Relaxed structures from a DFT study of a stack of MoS2, MoS2 and WS2 (bottom to top) in AbA CaC AcA stacking; sites lettered from the bottom, anions in capitals, strained to a common lattice

They can include metastable forms, forms that only their symmetry keeps from distorting, and reference structures, such as a clean host or a free molecule. Many lattices were held, and may come from another functional.

A free-standing sheet (2 Mo, 6 S and 1 W atoms), relaxed in r2SCAN+rVV10:
9
Lattice="2.747 -1.586 0 2.747 1.586 0 0 0 30" pbc="T T F"
S 0 0 7.208
Mo 1.831 0 8.766
S 0 0 10.324
S 3.663 0 13.425
Mo 0 0 14.983
S 3.663 0 16.542
S 0 0 19.671
W 3.663 0 21.237
S 0 0 22.802

A free-standing sheet (2 Mo, 6 S and 1 W atoms), relaxed in rev-vdW-DF2:
9
Lattice="2.7415 -1.5828 0 2.7415 1.5828 0 0 0 30" pbc="T T F"
S 0 0 7.249
Mo 1.828 0 8.819
S 0 0 10.39
S 3.655 0 13.408
Mo 0 0 14.979
S 3.655 0 16.551
S 0 0 19.601
W 3.655 0 21.183
S 0 0 22.763

A free-standing sheet (2 Mo, 6 S and 1 W atoms), relaxed in optB86b-vdW:
9
Lattice="2.7398 -1.5818 0 2.7398 1.5818 0 0 0 30" pbc="T T F"
S 0 0 7.229
Mo 1.827 0 8.8
S 0 0 10.371
S 3.653 0 13.408
Mo 0 0 14.979
S 3.653 0 16.551
S 0 0 19.619
W 3.653 0 21.201
S 0 0 22.782

A free-standing sheet (2 Mo, 6 S and 1 W atoms), relaxed in LDA:
9
Lattice="2.7055 -1.562 0 2.7055 1.562 0 0 0 30" pbc="T T F"
S 0 0 7.41
Mo 1.804 0 8.966
S 0 0 10.523
S 3.607 0 13.417
Mo 0 0 14.974
S 3.607 0 16.531
S 0 0 19.467
W 3.607 0 21.037
S 0 0 22.604
